Relaxed structures from a DFT study of the reaction SiCl3* + H* → SiCl2* + HCl(g) (elimination from an adsorbed fragment; the group's Cl leaves with the other site's H, and its Si atom bonds to that site) at the two atoms of one dimer (Ge-SiCl3 and Ge-H) on otherwise H-covered Si(001)-2×1

They can include metastable forms and reference structures, such as a clean host or a free molecule. Learned potentials proposed many of the starting structures, and made any amorphous part.

A slab (Cl3Ge2H47Si111), relaxed in r2SCAN+rVV10 with the first 64 atoms held:
163
Lattice="15.3748 0 0 0 15.3748 0 0 0 25" pbc="T T F"
H 1.922 0.789 6
H 5.766 0.789 6
H 9.609 0.789 6
H 13.453 0.789 6
H 1.922 3.055 6
H 5.766 3.055 6
H 9.609 3.055 6
H 13.453 3.055 6
H 1.922 4.633 6
H 5.766 4.633 6
H 9.609 4.633 6
H 13.453 4.633 6
H 1.922 6.899 6
H 5.766 6.899 6
H 9.609 6.899 6
H 13.453 6.899 6
H 1.922 8.476 6
H 5.766 8.476 6
H 9.609 8.476 6
H 13.453 8.476 6
H 1.922 10.742 6
H 5.766 10.742 6
H 9.609 10.742 6
H 13.453 10.742 6
H 1.922 12.32 6
H 5.766 12.32 6
H 9.609 12.32 6
H 13.453 12.32 6
H 1.922 14.586 6
H 5.766 14.586 6
H 9.609 14.586 6
H 13.453 14.586 6
Si 1.922 1.922 6.968
Si 5.766 1.922 6.968
Si 9.609 1.922 6.968
Si 13.453 1.922 6.968
Si 1.922 5.766 6.968
Si 5.766 5.766 6.968
Si 9.609 5.766 6.968
Si 13.453 5.766 6.968
Si 1.922 9.609 6.968
Si 5.766 9.609 6.968
Si 9.609 9.609 6.968
Si 13.453 9.609 6.968
Si 1.922 13.453 6.968
Si 5.766 13.453 6.968
Si 9.609 13.453 6.968
Si 13.453 13.453 6.968
Si 0 1.922 8.327
Si 3.844 1.922 8.327
Si 7.687 1.922 8.327
Si 11.531 1.922 8.327
Si 0 5.766 8.327
Si 3.844 5.766 8.327
Si 7.687 5.766 8.327
Si 11.531 5.766 8.327
Si 0 9.609 8.327
Si 3.844 9.609 8.327
Si 7.687 9.609 8.327
Si 11.531 9.609 8.327
Si 0 13.453 8.327
Si 3.844 13.453 8.327
Si 7.687 13.453 8.327
Si 11.531 13.453 8.327
Si 3.877 0 9.683
Si 7.654 0 9.683
Si 11.568 0 9.681
Si 15.345 0 9.683
Si 3.875 3.843 9.683
Si 7.654 3.844 9.685
Si 11.564 3.843 9.683
Si 15.343 3.844 9.683
Si 3.877 7.687 9.687
Si 7.654 7.687 9.687
Si 11.561 7.687 9.687
Si 15.342 7.687 9.686
Si 3.875 11.532 9.683
Si 7.654 11.531 9.685
Si 11.564 11.531 9.682
Si 15.343 11.531 9.683
Si 9.612 0 10.95
Si 1.923 0 10.959
Si 1.922 3.844 10.959
Si 9.61 3.843 10.957
Si 1.922 7.687 10.962
Si 9.607 7.687 10.966
Si 1.922 11.53 10.96
Si 9.61 11.532 10.957
Si 5.764 0 11.125
Si 13.457 0 11.122
Si 5.762 3.842 11.124
Si 13.453 3.841 11.122
Si 5.766 7.687 11.133
Si 13.451 7.687 11.127
Si 5.762 11.533 11.124
Si 13.453 11.534 11.122
Si 1.924 1.922 12.275
Si 9.613 1.918 12.267
Si 1.923 5.764 12.278
Si 9.609 5.761 12.28
Si 1.923 9.61 12.278
Si 9.609 9.614 12.279
Si 1.924 13.453 12.275
Si 9.613 13.457 12.267
Si 5.764 1.921 12.527
Si 13.457 1.92 12.524
Si 5.754 5.76 12.53
Si 13.453 5.761 12.524
Si 5.754 9.615 12.531
Si 13.453 9.614 12.524
Si 5.764 13.454 12.527
Si 13.457 13.455 12.523
Si 0.111 1.921 13.767
Si 3.735 1.923 13.771
Si 7.8 1.913 13.757
Si 11.426 1.913 13.759
Si 7.787 5.724 13.76
Si 11.425 5.738 13.766
Si 0.106 5.762 13.765
Si 3.729 5.766 13.781
Si 0.106 9.613 13.765
Si 3.73 9.608 13.782
Si 11.425 9.637 13.766
Si 7.787 9.651 13.759
Si 0.111 13.454 13.767
Si 3.734 13.452 13.77
Si 7.801 13.462 13.757
Si 11.426 13.462 13.759
Si 0.718 0 14.987
Si 3.127 0 14.989
Si 8.408 0 14.983
Si 10.815 0 14.984
Si 0.715 3.842 14.989
Si 3.123 3.841 14.995
Si 8.414 3.817 14.991
Si 10.82 3.824 14.987
Si 0.701 7.687 14.981
Si 3.106 7.687 14.997
Ge 8.36 7.688 15.003
Ge 10.859 7.688 15.036
Si 0.715 11.532 14.989
Si 3.123 11.533 14.995
Si 8.415 11.558 14.99
Si 10.82 11.551 14.987
H 0.181 0 16.38
H 3.662 0.001 16.382
H 7.867 0 16.375
H 11.354 0 16.377
H 0.174 3.841 16.381
H 3.654 3.836 16.39
H 7.893 3.791 16.386
H 11.358 3.826 16.379
H 0.161 7.687 16.373
H 3.604 7.686 16.4
H 0.174 11.533 16.38
H 3.654 11.54 16.39
H 11.358 11.549 16.379
H 7.894 11.584 16.385
H 11.388 7.688 16.476
Si 7.296 7.696 17.122
Cl 6.092 6.047 17.347
Cl 6.074 9.334 17.323
Cl 8.632 7.715 18.671

A slab (Cl2Ge2H46Si111), relaxed in r2SCAN+rVV10 with the first 64 atoms held:
161
Lattice="15.3748 0 0 0 15.3748 0 0 0 25" pbc="T T F"
H 1.922 0.789 6
H 5.766 0.789 6
H 9.609 0.789 6
H 13.453 0.789 6
H 1.922 3.055 6
H 5.766 3.055 6
H 9.609 3.055 6
H 13.453 3.055 6
H 1.922 4.633 6
H 5.766 4.633 6
H 9.609 4.633 6
H 13.453 4.633 6
H 1.922 6.899 6
H 5.766 6.899 6
H 9.609 6.899 6
H 13.453 6.899 6
H 1.922 8.476 6
H 5.766 8.476 6
H 9.609 8.476 6
H 13.453 8.476 6
H 1.922 10.742 6
H 5.766 10.742 6
H 9.609 10.742 6
H 13.453 10.742 6
H 1.922 12.32 6
H 5.766 12.32 6
H 9.609 12.32 6
H 13.453 12.32 6
H 1.922 14.586 6
H 5.766 14.586 6
H 9.609 14.586 6
H 13.453 14.586 6
Si 1.922 1.922 6.968
Si 5.766 1.922 6.968
Si 9.609 1.922 6.968
Si 13.453 1.922 6.968
Si 1.922 5.766 6.968
Si 5.766 5.766 6.968
Si 9.609 5.766 6.968
Si 13.453 5.766 6.968
Si 1.922 9.609 6.968
Si 5.766 9.609 6.968
Si 9.609 9.609 6.968
Si 13.453 9.609 6.968
Si 1.922 13.453 6.968
Si 5.766 13.453 6.968
Si 9.609 13.453 6.968
Si 13.453 13.453 6.968
Si 0 1.922 8.327
Si 3.844 1.922 8.327
Si 7.687 1.922 8.327
Si 11.531 1.922 8.327
Si 0 5.766 8.327
Si 3.844 5.766 8.327
Si 7.687 5.766 8.327
Si 11.531 5.766 8.327
Si 0 9.609 8.327
Si 3.844 9.609 8.327
Si 7.687 9.609 8.327
Si 11.531 9.609 8.327
Si 0 13.453 8.327
Si 3.844 13.453 8.327
Si 7.687 13.453 8.327
Si 11.531 13.453 8.327
Si 3.876 0 9.683
Si 7.653 0 9.682
Si 11.566 0.001 9.681
Si 15.343 0 9.683
Si 3.875 3.843 9.68
Si 7.653 3.842 9.681
Si 11.565 3.843 9.681
Si 15.344 3.843 9.682
Si 3.88 7.687 9.69
Si 7.66 7.687 9.693
Si 11.557 7.688 9.693
Si 15.338 7.688 9.689
Si 3.876 11.531 9.681
Si 7.654 11.532 9.681
Si 11.565 11.533 9.681
Si 15.345 11.532 9.682
Si 9.609 3.841 10.95
Si 9.61 11.532 10.95
Si 1.922 0 10.958
Si 9.609 0 10.95
Si 1.923 3.845 10.959
Si 1.922 7.688 10.958
Si 9.609 7.686 10.986
Si 1.922 11.532 10.958
Si 5.764 0 11.123
Si 13.455 0.001 11.122
Si 5.764 3.839 11.119
Si 13.455 3.84 11.12
Si 5.772 7.686 11.137
Si 13.446 7.688 11.136
Si 5.764 11.535 11.12
Si 13.456 11.537 11.119
Si 1.922 1.922 12.273
Si 9.609 1.921 12.264
Si 1.921 5.765 12.275
Si 9.608 5.751 12.29
Si 1.921 9.61 12.275
Si 9.608 9.622 12.289
Si 1.922 13.452 12.274
Si 9.61 13.454 12.262
Si 5.763 1.921 12.524
Si 13.456 1.921 12.523
Si 5.762 5.751 12.529
Si 13.456 5.754 12.529
Si 5.761 9.621 12.529
Si 13.458 9.622 12.527
Si 5.764 13.453 12.523
Si 13.455 13.455 12.522
Si 0.109 1.921 13.766
Si 3.734 1.922 13.767
Si 7.798 1.912 13.756
Si 11.42 1.913 13.755
Si 7.791 5.7 13.772
Si 11.426 5.7 13.772
Si 0.111 5.764 13.771
Si 3.732 5.764 13.77
Si 0.11 9.612 13.77
Si 3.733 9.611 13.77
Si 7.791 9.674 13.77
Si 11.426 9.674 13.769
Si 0.111 13.453 13.766
Si 3.734 13.452 13.766
Si 7.799 13.461 13.755
Si 11.421 13.461 13.753
Si 0.718 0 14.986
Si 3.126 0 14.986
Si 10.814 -0.001 14.976
Si 0.717 3.842 14.99
Si 3.125 3.842 14.991
Si 8.406 3.801 15.013
Si 10.814 3.801 15.013
Si 0.717 7.688 14.988
Si 3.127 7.688 14.989
Ge 8.257 7.687 14.985
Ge 10.967 7.687 14.988
Si 0.719 11.534 14.99
Si 3.126 11.533 14.989
Si 8.406 11.573 15.012
Si 10.814 11.572 15.012
Si 8.406 15.373 14.978
H 0.184 0 16.381
H 3.662 -0.001 16.379
H 11.354 0.002 16.367
H 0.181 3.842 16.383
H 3.664 3.843 16.383
H 7.846 3.782 16.395
H 11.375 3.782 16.394
H 0.186 7.684 16.383
H 3.661 7.686 16.383
H 0.183 11.539 16.383
H 3.665 11.535 16.382
H 7.841 11.59 16.391
H 11.374 11.588 16.394
H 7.866 15.372 16.369
Si 9.611 7.687 16.889
Cl 9.605 6.012 18.074
Cl 9.606 9.365 18.066
